Relaxed point defects in Lu2ZrO5 (Cmcm)

Each is one defect in a periodic cell, named by the atoms that it adds and removes. Nearby atoms may have rearranged, and its site needn't be the most stable one. Unless it was free, the lattice is the bulk crystal's, which may come from another functional.

Lu in place of one O atom (Lu21O49Zr10, charge +1), loosely relaxed in r2SCAN:
80
Lattice="0 0 -10.7724 0 10.9372 0 10.1484 5.4686 0" pbc="T T T"
Lu 6.06 6.918 -10.082
Lu 1.994 6.962 -10.099
Lu 4.089 12.389 -10.084
Lu 8.153 12.43 -10.102
Lu -0.001 1.572 -10.041
O 2.051 2.229 -9.882
O 4.031 7.641 -9.903
O -0.001 7.745 -9.875
O 8.097 7.696 -9.88
O 6.116 13.11 -9.903
O 2.133 4.923 -9.502
O 6.111 4.867 -9.508
O 4.041 10.337 -9.507
O 8.019 10.391 -9.5
O 0.004 10.477 -9.442
O 4.084 2.725 -8.086
O 0.001 2.866 -8.101
Zr 6.113 3.433 -8.087
Zr 2.089 3.487 -8.084
O 2.014 8.194 -8.089
O 6.063 8.193 -8.086
Zr -0.001 8.942 -8.095
Zr 4.035 8.901 -8.087
Zr 8.058 8.955 -8.085
O 8.134 13.665 -8.089
O 2.166 4.917 -6.664
O 6.121 4.871 -6.671
O 4.028 10.34 -6.672
O 0.001 10.446 -6.732
O 7.982 10.385 -6.665
O 2.038 2.23 -6.289
O 4.031 7.642 -6.27
O 0 7.747 -6.308
O 8.111 7.697 -6.29
O 6.117 13.111 -6.27
Lu 0.001 1.537 -6.212
Lu 6.064 6.924 -6.095
Lu 1.989 6.957 -6.074
Lu 4.085 12.393 -6.095
Lu 8.159 12.425 -6.071
Lu 2.093 3.872 -4.754
Lu 8.055 9.34 -4.755
Lu 0.001 9.53 -4.779
Lu 6.111 3.873 -4.692
Lu 4.04 9.342 -4.692
O 4.088 3.163 -4.512
O 6.062 8.629 -4.513
O 1.983 8.651 -4.536
O 8.169 14.121 -4.537
O 0.001 0.674 -4.212
O 1.677 5.909 -4.067
O 6.08 5.937 -4.123
O 4.071 11.405 -4.125
O 8.464 11.376 -4.071
Zr 0.004 1.997 -2.709
O 2.04 2.675 -2.718
Lu 0 5.229 -2.69
Zr 6.039 7.382 -2.707
Zr 1.783 7.617 -2.698
O 4.032 8.088 -2.707
O 8.111 8.16 -2.719
O 0.002 8.777 -2.703
Zr 4.112 12.849 -2.707
Zr 8.37 13.083 -2.699
O 6.118 13.548 -2.705
O 1.731 5.911 -1.338
O 6.076 5.936 -1.285
O 4.07 11.404 -1.285
O 8.408 11.378 -1.335
O 10.14 6.106 -1.215
O 0 3.408 -0.952
O 4.099 3.154 -0.899
O 6.05 8.618 -0.897
O 1.984 8.652 -0.867
O 8.168 14.122 -0.866
Lu 6.112 3.874 -0.718
Lu 4.039 9.342 -0.715
Lu 2.117 3.88 -0.639
Lu 8.031 9.349 -0.64
Lu 0 9.525 -0.621

Lu in place of one O atom (Lu21O49Zr10, charge +3), loosely relaxed in r2SCAN:
80
Lattice="0 0 -10.7724 0 10.9372 0 10.1484 5.4686 0" pbc="T T T"
Lu 2.022 6.983 -10.078
Lu 6.086 6.961 -10.076
Lu 4.062 12.428 -10.075
Lu 8.125 12.452 -10.079
Lu 0.001 1.448 -9.979
O 1.998 2.249 -9.914
O -0.001 7.722 -9.92
O 4.053 7.682 -9.902
O 8.151 7.718 -9.914
O 6.095 13.151 -9.903
O 2.095 4.937 -9.508
O 6.113 4.907 -9.496
O 0.003 10.368 -9.478
O 4.037 10.376 -9.495
O 8.054 10.407 -9.507
O 0 2.792 -8.09
O 4.047 2.765 -8.091
Zr 2.047 3.501 -8.078
Zr 6.091 3.457 -8.088
O 2.016 8.174 -8.084
O 6.101 8.234 -8.09
Zr 0 8.892 -8.081
Zr 4.057 8.927 -8.087
Zr 8.099 8.97 -8.078
O 8.133 13.642 -8.085
O 6.105 4.907 -6.685
O 0.001 10.355 -6.675
O 4.044 10.376 -6.684
O 2.087 4.927 -6.647
O 8.062 10.396 -6.647
O 2.002 2.239 -6.271
O 0 7.714 -6.253
O 4.053 7.68 -6.273
O 8.146 7.708 -6.272
O 6.097 13.148 -6.273
Lu 0 1.456 -6.192
Lu 2.02 6.973 -6.086
Lu 6.088 6.962 -6.105
Lu 4.062 12.431 -6.106
Lu 8.13 12.441 -6.085
Lu 2.04 3.87 -4.746
Lu 6.05 3.93 -4.73
Lu 8.109 9.338 -4.746
Lu 0.001 9.4 -4.71
Lu 4.098 9.398 -4.729
O 4.043 3.202 -4.508
O 2.041 8.672 -4.474
O 6.106 8.672 -4.509
O 8.107 14.14 -4.474
O 0 0.58 -4.18
O 6.065 5.973 -4.135
O 4.081 11.441 -4.135
O 1.718 5.944 -4.024
O 8.433 11.413 -4.023
Zr 0.001 1.918 -2.707
O 2.017 2.619 -2.726
Zr 6.126 7.392 -2.712
Zr 2.137 7.563 -2.704
O 0.001 8.011 -2.691
O 4.1 8.129 -2.709
O 8.132 8.09 -2.728
Zr 4.024 12.86 -2.712
Zr 8.012 13.033 -2.703
O 6.049 13.597 -2.708
Lu 0.001 5.367 -2.639
O 1.749 5.965 -1.356
O 8.4 11.434 -1.355
O 6.063 5.977 -1.277
O 4.083 11.444 -1.277
O 0.001 3.597 -1.218
O 10.145 6.056 -1.201
O 4.066 3.193 -0.908
O 2.04 8.679 -0.933
O 6.084 8.661 -0.909
O 8.109 14.148 -0.933
Lu 6.059 3.935 -0.681
Lu 0 9.403 -0.687
Lu 4.089 9.403 -0.679
Lu 2.093 3.892 -0.635
Lu 8.057 9.362 -0.636

Lu in place of one O atom (Lu21O49Zr10, charge +5), loosely relaxed in r2SCAN:
80
Lattice="0 0 -10.7724 0 10.9372 0 10.1484 5.4686 0" pbc="T T T"
Lu 2.057 6.983 -10.054
Lu 6.11 6.954 -10.081
Lu 4.039 12.423 -10.081
Lu 8.096 12.455 -10.053
O 1.972 2.25 -9.922
Lu 10.147 6.873 -9.914
O 0.003 7.687 -9.924
O 4.085 7.692 -9.909
O 8.175 7.719 -9.924
O 6.065 13.163 -9.909
O 2.077 4.933 -9.502
O 6.082 4.908 -9.503
O 4.071 10.375 -9.507
O 8.071 10.4 -9.505
O 10.147 15.791 -9.47
O 0 2.764 -8.078
O 4.017 2.759 -8.078
Zr 2.041 3.511 -8.078
Zr 6.08 3.46 -8.094
O 2.026 8.16 -8.082
O 6.133 8.227 -8.08
Zr 0.001 8.844 -8.085
Zr 4.07 8.928 -8.095
Zr 8.108 8.979 -8.079
O 8.124 13.63 -8.079
O 2.105 4.944 -6.653
O 6.146 4.916 -6.696
O 0.002 10.307 -6.673
O 4.007 10.386 -6.696
O 8.046 10.413 -6.656
Lu 0.001 1.374 -6.262
O 4.056 7.689 -6.271
O 6.092 13.154 -6.271
O 1.951 2.285 -6.187
O 8.197 7.752 -6.19
O 10.147 13.182 -6.236
Lu 2.021 6.985 -6.092
Lu 6.09 6.964 -6.129
Lu 4.057 12.433 -6.13
Lu 8.128 12.451 -6.092
Lu 2.212 3.922 -4.753
Lu 7.936 9.39 -4.758
Lu 6.104 3.951 -4.746
Lu 0 9.39 -4.697
Lu 4.044 9.421 -4.745
O 4.106 3.244 -4.519
O 6.042 8.713 -4.519
O 2.024 8.653 -4.447
O 8.125 14.119 -4.447
O 6.082 5.998 -4.154
O 10.147 6.105 -4.211
O 4.065 11.468 -4.154
O 1.646 5.905 -4
O 8.497 11.373 -4.002
O 1.907 2.678 -2.88
O 8.241 8.148 -2.884
Zr 6.133 7.385 -2.717
Zr 2.181 7.556 -2.684
O 4.131 8.099 -2.714
Zr 4.014 12.854 -2.716
Zr 7.972 13.024 -2.684
O 6.02 13.564 -2.712
Zr -0.001 1.806 -2.609
O 0.001 7.919 -2.633
Lu 10.145 10.982 -2.505
O 0 3.623 -1.307
O 1.789 5.979 -1.32
O 6.129 5.983 -1.295
O 4.018 11.449 -1.296
O 8.356 11.447 -1.319
O 0 0.537 -1.169
O 4.023 3.2 -0.95
O 6.127 8.668 -0.951
O 2.062 8.679 -0.941
O 8.085 14.148 -0.943
Lu 6.034 3.938 -0.682
Lu 0 9.331 -0.671
Lu 4.114 9.402 -0.686
Lu 2.074 3.904 -0.618
Lu 8.074 9.371 -0.621

Lu in place of one O atom (Lu21O49Zr10, charge -1, atomic moments summing to 1.5 μB), relaxed in r2SCAN:
80
Lattice="0 0 -10.7724 0 10.9372 0 10.1484 5.4686 0" pbc="T T T"
Lu 0.001 1.419 -10.126
Lu 2.091 7.001 -10.132
Lu 6.1 7.003 -10.067
Lu 4.046 12.471 -10.064
Lu 8.061 12.472 -10.122
O 2.001 2.19 -9.941
O 0.004 7.56 -9.882
O 4.078 7.733 -9.93
O 8.146 7.655 -9.942
O 6.069 13.199 -9.924
O 6.026 4.943 -9.517
O 1.767 4.983 -9.488
O 0.009 10.282 -9.547
O 4.112 10.409 -9.514
O 8.385 10.448 -9.49
O 4.102 2.697 -8.092
Zr 1.73 3.269 -8.092
Zr 6.03 3.498 -8.092
O 6.032 8.153 -8.092
O 2.066 8.259 -8.092
Zr 8.421 8.731 -8.092
Zr 4.113 8.959 -8.092
Lu 10.144 10.974 -8.088
O 8.077 13.773 -8.092
Zr 10.144 14.365 -8.093
O 6.026 4.942 -6.666
O 1.77 4.982 -6.694
O 4.112 10.408 -6.669
O 8.382 10.448 -6.693
O 0.01 10.28 -6.639
O 0.004 7.557 -6.305
O 4.079 7.733 -6.252
O 6.069 13.2 -6.259
O 2.001 2.19 -6.243
O 8.147 7.655 -6.243
Lu 0.001 1.418 -6.06
Lu 2.092 7.001 -6.051
Lu 6.101 7.002 -6.119
Lu 4.046 12.471 -6.12
Lu 8.061 12.472 -6.062
Lu 1.993 3.922 -4.746
Lu 6.061 3.953 -4.7
Lu 0.001 9.345 -4.68
Lu 4.088 9.422 -4.698
Lu 8.157 9.393 -4.747
O 0.001 3.168 -4.462
O 4.033 3.24 -4.515
O 2.045 8.68 -4.487
O 6.117 8.71 -4.515
O 8.106 14.149 -4.491
O 0.002 0.436 -4.086
O 2.113 5.97 -4.115
O 6.102 6.005 -4.119
O 8.039 11.443 -4.119
O 4.047 11.475 -4.12
Zr 0.001 1.929 -2.706
O 2.022 2.659 -2.706
Zr 2.072 7.413 -2.705
Zr 6.122 7.445 -2.706
O 0.001 8.041 -2.706
O 8.13 8.129 -2.706
O 4.087 8.152 -2.705
Zr 4.03 12.914 -2.705
Zr 8.079 12.883 -2.706
O 6.064 13.623 -2.705
O 0.001 0.437 -1.328
O 2.114 5.971 -1.296
O 6.103 6.005 -1.293
O 8.037 11.443 -1.292
O 4.046 11.475 -1.291
O 0.001 3.172 -0.952
O 4.033 3.24 -0.895
O 2.045 8.681 -0.925
O 6.117 8.71 -0.896
O 8.105 14.149 -0.92
Lu 1.992 3.923 -0.665
Lu 6.061 3.954 -0.711
Lu 0.001 9.345 -0.732
Lu 4.087 9.422 -0.712
Lu 8.157 9.393 -0.665

Lu in place of one O atom (Lu21O49Zr10, charge -3), loosely relaxed in r2SCAN:
80
Lattice="0 0 -10.7724 0 10.9372 0 10.1484 5.4686 0" pbc="T T T"
Lu 0.002 1.4 -10.108
Lu 2.084 7.004 -10.1
Lu 6.095 7.003 -10.073
Lu 4.045 12.471 -10.064
O 2.006 2.15 -9.969
O 0.017 7.617 -9.989
O 8.137 7.613 -9.963
Lu 8.083 12.473 -10.045
O 4.08 7.748 -9.949
O 6.067 13.209 -9.926
O 1.836 4.983 -9.497
O 5.938 4.955 -9.533
O 0.01 10.26 -9.529
O 4.168 10.414 -9.524
O 8.33 10.43 -9.494
O 4.082 2.649 -8.093
Zr 1.656 3.275 -8.091
Zr 5.984 3.526 -8.093
Lu 0.024 5.44 -8.089
O 6.022 8.099 -8.093
O 2.138 8.333 -8.091
Zr 8.47 8.717 -8.092
Zr 4.137 8.975 -8.093
O 7.989 13.948 -8.091
Zr 10.128 14.243 -8.091
O 1.836 4.983 -6.685
O 5.937 4.954 -6.652
O 0.01 10.26 -6.652
O 4.169 10.414 -6.661
O 8.329 10.43 -6.691
O 6.067 13.211 -6.257
O 2.006 2.15 -6.213
O 0.018 7.616 -6.196
O 8.138 7.612 -6.221
O 4.082 7.748 -6.235
Lu 0.002 1.4 -6.07
Lu 2.086 7.005 -6.084
Lu 6.096 7.002 -6.115
Lu 4.045 12.471 -6.123
Lu 8.083 12.473 -6.138
Lu 1.988 3.921 -4.774
Lu 8.164 9.396 -4.775
Lu 6.062 3.943 -4.701
Lu 0.001 9.347 -4.694
Lu 4.091 9.418 -4.694
O 4.032 3.239 -4.51
O 2.057 8.703 -4.466
O 6.121 8.711 -4.508
O 8.098 14.165 -4.478
O 0.001 3.203 -4.427
O 0.004 0.445 -4.08
O 2.117 5.975 -4.119
O 6.1 5.997 -4.114
O 4.055 11.471 -4.116
O 8.049 11.454 -4.137
Zr 0.002 1.933 -2.704
O 2.031 2.638 -2.705
Zr 2.068 7.413 -2.706
Zr 6.134 7.443 -2.707
O 0.003 8.024 -2.706
O 4.097 8.148 -2.707
O 8.122 8.103 -2.706
Zr 4.023 12.915 -2.706
Zr 8.088 12.877 -2.706
O 6.059 13.617 -2.706
O 0.001 0.446 -1.329
O 2.119 5.975 -1.292
O 6.098 5.996 -1.301
O 4.054 11.469 -1.298
O 8.044 11.455 -1.273
O 0 3.21 -0.987
O 4.032 3.24 -0.902
O 2.056 8.703 -0.946
O 6.12 8.711 -0.905
O 8.099 14.165 -0.933
Lu 6.063 3.942 -0.71
Lu 0.001 9.347 -0.715
Lu 4.09 9.416 -0.718
Lu 1.987 3.92 -0.636
Lu 8.163 9.397 -0.638

Lu in place of one O atom (Lu21O49Zr10, charge +2, atomic moments summing to 0.6 μB), relaxed in r2SCAN:
80
Lattice="0 0 -10.7724 0 10.9372 0 10.1484 5.4686 0" pbc="T T T"
Lu 2.016 6.986 -10.082
Lu 6.078 6.963 -10.077
Lu 4.07 12.431 -10.076
Lu 8.129 12.455 -10.081
Lu 10.147 6.937 -10.041
O 2.012 2.241 -9.909
O 4.046 7.686 -9.905
O 8.134 7.712 -9.907
O 6.101 13.156 -9.905
O 10.147 13.191 -9.927
O 2.112 4.942 -9.498
O 6.113 4.911 -9.497
O 0.005 10.382 -9.493
O 4.038 10.377 -9.498
O 8.041 10.412 -9.496
O 0 2.801 -8.095
O 4.058 2.763 -8.094
Zr 2.036 3.486 -8.075
Zr 6.093 3.459 -8.087
O 2.019 8.18 -8.087
O 6.09 8.232 -8.093
Zr 0 8.905 -8.088
Zr 4.054 8.926 -8.087
Zr 8.111 8.955 -8.075
O 8.13 13.65 -8.086
O 6.094 4.911 -6.685
O 4.051 10.376 -6.685
O 10.144 15.798 -6.671
O 2.055 4.914 -6.646
O 8.089 10.384 -6.645
O 2.011 2.214 -6.304
O 0.001 7.675 -6.281
O 4.051 7.677 -6.275
O 8.138 7.685 -6.303
O 6.099 13.149 -6.275
Lu 0.001 1.443 -6.141
Lu 2.016 6.955 -6.082
Lu 6.093 6.968 -6.103
Lu 4.059 12.435 -6.103
Lu 8.134 12.426 -6.082
Lu 1.987 3.856 -4.739
Lu 6.04 3.933 -4.732
Lu 8.163 9.324 -4.74
Lu 4.108 9.397 -4.731
Lu 10.147 14.853 -4.708
O 4.029 3.2 -4.516
O 2.051 8.661 -4.482
O 6.121 8.669 -4.518
O 8.096 14.13 -4.484
O 0.005 0.485 -4.142
O 6.063 5.974 -4.131
O 4.093 11.44 -4.132
O 1.71 5.949 -4.019
O 8.446 11.417 -4.018
Zr 0.003 2.013 -2.78
O 2.043 2.643 -2.708
Zr 6.132 7.405 -2.716
Zr 2.132 7.56 -2.713
O 0 8.01 -2.693
O 4.1 8.136 -2.716
O 8.109 8.127 -2.71
Zr 4.022 12.87 -2.715
Zr 8.015 13.031 -2.712
O 6.05 13.61 -2.715
Lu 10.146 10.843 -2.569
O 1.786 5.963 -1.347
O 6.055 5.981 -1.281
O 4.093 11.447 -1.28
O 8.355 11.434 -1.345
O 10.14 6.069 -1.236
O 0 3.598 -1.093
O 4.08 3.188 -0.901
O 2.037 8.683 -0.943
O 6.069 8.656 -0.901
O 8.11 14.153 -0.941
Lu 6.066 3.943 -0.684
Lu 4.081 9.407 -0.684
Lu 10.147 14.91 -0.714
Lu 2.104 3.887 -0.622
Lu 8.045 9.359 -0.622

Lu in place of one O atom (Lu21O49Zr10, charge +4, atomic moments summing to 0.4 μB), loosely relaxed in r2SCAN:
80
Lattice="0 0 -10.7724 0 10.9372 0 10.1484 5.4686 0" pbc="T T T"
Lu 2.035 6.98 -10.067
Lu 6.099 6.96 -10.077
Lu 4.05 12.429 -10.077
Lu 8.113 12.452 -10.067
Lu 0 1.421 -9.945
O 1.983 2.248 -9.92
O 0 7.703 -9.923
O 4.066 7.687 -9.903
O 8.165 7.717 -9.921
O 6.082 13.156 -9.905
O 2.085 4.933 -9.503
O 6.098 4.91 -9.498
O 0.001 10.343 -9.477
O 4.052 10.378 -9.499
O 8.064 10.403 -9.504
O 0.001 2.774 -8.086
O 4.034 2.764 -8.085
Zr 2.046 3.503 -8.078
Zr 6.087 3.461 -8.09
O 2.021 8.163 -8.082
O 6.115 8.233 -8.087
Zr 0.001 8.863 -8.086
Zr 4.062 8.93 -8.09
Zr 8.102 8.972 -8.08
O 8.128 13.633 -8.081
O 6.126 4.915 -6.691
O 0.002 10.329 -6.679
O 4.026 10.383 -6.691
O 2.091 4.93 -6.648
O 8.059 10.399 -6.65
O 4.055 7.687 -6.272
O 6.095 13.154 -6.271
Lu -0.001 1.406 -6.233
O 1.976 2.251 -6.236
O 0.001 7.714 -6.244
O 8.171 7.72 -6.238
Lu 2.021 6.975 -6.084
Lu 6.091 6.967 -6.116
Lu 4.058 12.434 -6.116
Lu 8.129 12.442 -6.085
Lu 8.042 9.352 -4.75
Lu 2.107 3.883 -4.749
Lu 6.067 3.946 -4.738
Lu 0.001 9.393 -4.705
Lu 4.081 9.415 -4.737
O 4.062 3.228 -4.515
O 2.037 8.668 -4.46
O 6.088 8.698 -4.515
O 8.112 14.136 -4.46
O 10.147 6.08 -4.197
O 6.065 5.99 -4.143
O 4.082 11.459 -4.142
O 1.702 5.926 -4.016
O 8.447 11.394 -4.016
O 1.978 2.641 -2.783
O 8.17 8.111 -2.785
Zr 0 1.872 -2.656
Zr 6.129 7.391 -2.712
Zr 2.155 7.556 -2.697
O 0 7.959 -2.669
O 4.113 8.119 -2.714
Zr 4.021 12.86 -2.711
Zr 7.995 13.025 -2.697
O 6.036 13.586 -2.712
Lu -0.001 5.457 -2.586
O -0.001 3.624 -1.272
O 1.768 5.97 -1.339
O 6.095 5.982 -1.284
O 4.05 11.449 -1.284
O 8.38 11.439 -1.338
O 0 0.569 -1.197
O 4.048 3.198 -0.923
O 2.051 8.677 -0.94
O 6.1 8.665 -0.925
O 8.097 14.147 -0.941
Lu 6.047 3.939 -0.679
Lu 0 9.363 -0.676
Lu 4.099 9.405 -0.679
Lu 2.085 3.897 -0.627
Lu 8.062 9.365 -0.627

Lu in place of one O atom (Lu21O49Zr10, charge -2, atomic moments summing to 0.8 μB), relaxed in r2SCAN:
80
Lattice="0 0 -10.7724 0 10.9372 0 10.1484 5.4686 0" pbc="T T T"
Lu 0.002 1.434 -10.128
Lu 2.078 7.004 -10.124
Lu 6.095 7.002 -10.063
Lu 4.052 12.469 -10.061
Lu 8.074 12.475 -10.113
O 2.013 2.163 -9.958
O 8.135 7.628 -9.959
O 0.004 7.607 -9.929
O 4.067 7.736 -9.939
O 6.08 13.204 -9.933
O 6.011 4.94 -9.517
O 1.8 4.995 -9.486
O 0.009 10.29 -9.54
O 4.125 10.406 -9.515
O 8.352 10.459 -9.488
O 4.126 2.662 -8.092
Zr 1.656 3.246 -8.092
Zr 6.025 3.492 -8.092
O 6.007 8.12 -8.092
O 2.07 8.274 -8.092
Zr 8.493 8.711 -8.093
Zr 4.116 8.954 -8.092
Lu 10.146 10.912 -8.087
O 8.073 13.786 -8.092
Zr 10.144 14.363 -8.092
O 6.011 4.939 -6.666
O 1.8 4.993 -6.696
O 4.125 10.405 -6.668
O 8.351 10.458 -6.695
O 0.009 10.287 -6.644
O 0.004 7.604 -6.259
O 2.014 2.164 -6.226
O 8.136 7.626 -6.225
O 4.068 7.736 -6.244
O 6.079 13.204 -6.25
Lu 0.002 1.431 -6.058
Lu 2.079 7.003 -6.059
Lu 6.096 7.001 -6.124
Lu 4.051 12.469 -6.123
Lu 8.073 12.474 -6.07
Lu 1.989 3.92 -4.772
Lu 8.161 9.389 -4.772
Lu 6.06 3.952 -4.698
Lu 0.002 9.351 -4.682
Lu 4.089 9.42 -4.697
O 4.034 3.242 -4.515
O 2.047 8.69 -4.476
O 6.116 8.711 -4.515
O 8.104 14.158 -4.48
O 0.001 3.19 -4.437
O 0.005 0.44 -4.08
O 2.114 5.972 -4.117
O 6.091 6.004 -4.117
O 8.04 11.444 -4.121
O 4.057 11.473 -4.118
Zr 0.002 1.934 -2.706
O 2.03 2.648 -2.706
Zr 2.071 7.412 -2.705
Zr 6.128 7.446 -2.706
O 0.001 8.035 -2.706
O 8.121 8.117 -2.706
O 4.088 8.153 -2.705
Zr 4.024 12.915 -2.705
Zr 8.081 12.881 -2.705
O 6.062 13.622 -2.705
O 0 0.442 -1.333
O 2.114 5.973 -1.293
O 6.09 6.003 -1.295
O 8.037 11.445 -1.289
O 4.057 11.472 -1.293
O 0.001 3.197 -0.981
O 4.034 3.242 -0.896
O 2.047 8.691 -0.936
O 6.116 8.712 -0.897
O 8.104 14.16 -0.932
Lu 6.06 3.952 -0.712
Lu 0.002 9.352 -0.729
Lu 4.088 9.42 -0.713
Lu 1.989 3.921 -0.638
Lu 8.161 9.392 -0.64

Lu in place of one O atom (Lu21O49Zr10, charge -4, atomic moments summing to 0.5 μB), loosely relaxed in r2SCAN:
80
Lattice="0 0 -10.7724 0 10.9372 0 10.1484 5.4686 0" pbc="T T T"
Lu 0.005 1.361 -10.082
Lu 2.069 7.017 -10.058
Lu 6.101 7.007 -10.07
O 0.001 7.609 -10.077
Lu 4.044 12.475 -10.067
O 2.004 2.149 -9.983
O 8.146 7.608 -9.98
Lu 8.08 12.481 -10.047
O 4.084 7.754 -9.95
O 6.062 13.221 -9.942
O 0.016 10.214 -9.564
O 1.833 4.978 -9.495
O 5.922 4.959 -9.534
O 4.224 10.425 -9.532
O 8.322 10.435 -9.496
O 4.095 2.619 -8.092
Zr 1.628 3.258 -8.09
Zr 5.981 3.528 -8.092
O 6.034 8.076 -8.093
O 2.187 8.445 -8.092
Zr 8.517 8.709 -8.091
Zr 4.164 8.994 -8.092
Lu 10.146 10.926 -8.088
O 7.961 13.952 -8.092
Zr 10.142 14.161 -8.094
O 1.831 4.975 -6.684
O 5.915 4.958 -6.65
O 4.219 10.425 -6.653
O 8.32 10.435 -6.686
O 0.006 10.215 -6.623
O 2.005 2.15 -6.198
O 8.147 7.607 -6.202
O 4.086 7.753 -6.235
O 6.062 13.221 -6.242
Lu 0.006 1.36 -6.1
Lu 2.072 7.015 -6.125
Lu 6.103 7.006 -6.119
O 0.002 7.603 -6.113
Lu 4.044 12.475 -6.119
Lu 8.08 12.481 -6.135
Lu 1.98 3.925 -4.782
Lu 8.17 9.392 -4.784
Lu 6.057 3.946 -4.698
Lu 0 9.345 -4.68
Lu 4.091 9.414 -4.696
O 4.028 3.243 -4.506
O 2.062 8.71 -4.457
O 6.122 8.711 -4.508
O 8.087 14.175 -4.458
O 0.001 3.228 -4.406
O 0.012 0.453 -4.076
O 2.139 5.983 -4.132
O 6.106 5.999 -4.111
O 4.047 11.468 -4.111
O 8.016 11.45 -4.136
Zr 0.002 1.941 -2.704
O 2.033 2.637 -2.704
Zr 2.071 7.405 -2.706
Zr 6.137 7.448 -2.707
O 0 7.983 -2.707
O 8.117 8.104 -2.706
O 4.104 8.151 -2.706
Zr 4.015 12.917 -2.705
Zr 8.079 12.871 -2.705
O 6.046 13.618 -2.706
O 10.136 5.924 -1.333
O 2.134 5.984 -1.278
O 6.096 5.998 -1.303
O 4.044 11.468 -1.301
O 8.015 11.451 -1.274
O 0.002 3.232 -1.005
O 2.063 8.713 -0.959
O 8.087 14.177 -0.955
O 4.028 3.244 -0.904
O 6.123 8.712 -0.906
Lu 6.058 3.946 -0.713
Lu 0 9.346 -0.736
Lu 4.092 9.414 -0.715
Lu 1.98 3.927 -0.624
Lu 8.171 9.393 -0.625

Zr in place of one O atom (Lu20O49Zr11, charge +2, atomic moments summing to 1.4 μB), loosely relaxed in r2SCAN:
80
Lattice="0 0 -10.7724 0 10.9372 0 10.1484 5.4686 0" pbc="T T T"
Lu 0.001 1.423 -10.119
Lu 2.095 7 -10.11
Lu 6.093 6.975 -10.088
Lu 4.056 12.444 -10.088
Lu 8.052 12.469 -10.11
O 1.992 2.226 -9.869
O 4.09 7.704 -9.885
O 8.156 7.695 -9.87
O 6.058 13.173 -9.885
O 0 7.392 -9.672
O 0 10.275 -9.564
O 6.039 4.928 -9.51
O 4.11 10.396 -9.509
O 1.706 4.949 -9.441
O 8.442 10.417 -9.441
O 4.058 2.749 -8.08
Zr 2.022 3.329 -8.081
Zr 6.074 3.505 -8.08
O 6.089 8.21 -8.08
O 2.064 8.303 -8.08
Zr 8.129 8.795 -8.08
Zr 0 8.932 -8.08
Zr 4.077 8.973 -8.08
Zr 10.145 10.951 -8.08
O 8.084 13.774 -8.08
O 1.706 4.949 -6.72
O 6.04 4.928 -6.65
O 4.11 10.396 -6.651
O 8.442 10.417 -6.719
O 0.001 10.274 -6.596
O 0 7.39 -6.492
O 1.992 2.226 -6.293
O 4.09 7.704 -6.275
O 8.156 7.695 -6.291
O 6.058 13.173 -6.276
Lu 2.095 7 -6.05
Lu 6.093 6.975 -6.072
Lu 4.056 12.443 -6.073
Lu 8.052 12.469 -6.051
Lu 0.001 1.422 -6.043
Lu 2.001 3.912 -4.688
Lu 6.07 3.932 -4.685
Lu 4.079 9.401 -4.685
Lu 8.149 9.38 -4.687
Lu 0.001 9.373 -4.621
O 0.002 3.138 -4.492
O 4.034 3.216 -4.507
O 2.024 8.642 -4.51
O 6.116 8.684 -4.507
O 8.126 14.11 -4.51
O 0 0.456 -4.083
O 2.1 5.957 -4.122
O 6.123 5.986 -4.105
O 8.048 11.425 -4.122
O 4.023 11.456 -4.105
Zr 0.002 1.943 -2.694
O 2.012 2.69 -2.694
Zr 2.066 7.386 -2.694
Zr 6.105 7.426 -2.694
O 0.001 8.056 -2.694
O 4.069 8.128 -2.694
O 8.138 8.158 -2.694
Zr 4.045 12.895 -2.694
Zr 8.085 12.854 -2.694
O 6.081 13.597 -2.694
O 0.002 0.456 -1.306
O 2.101 5.957 -1.267
O 6.124 5.986 -1.283
O 8.048 11.425 -1.267
O 4.024 11.455 -1.283
O 0.002 3.139 -0.897
O 4.034 3.216 -0.882
O 2.024 8.642 -0.878
O 6.116 8.685 -0.881
O 8.125 14.11 -0.878
Lu 0 9.372 -0.766
Lu 2.001 3.912 -0.701
Lu 6.07 3.932 -0.703
Lu 4.079 9.401 -0.703
Lu 8.149 9.38 -0.701
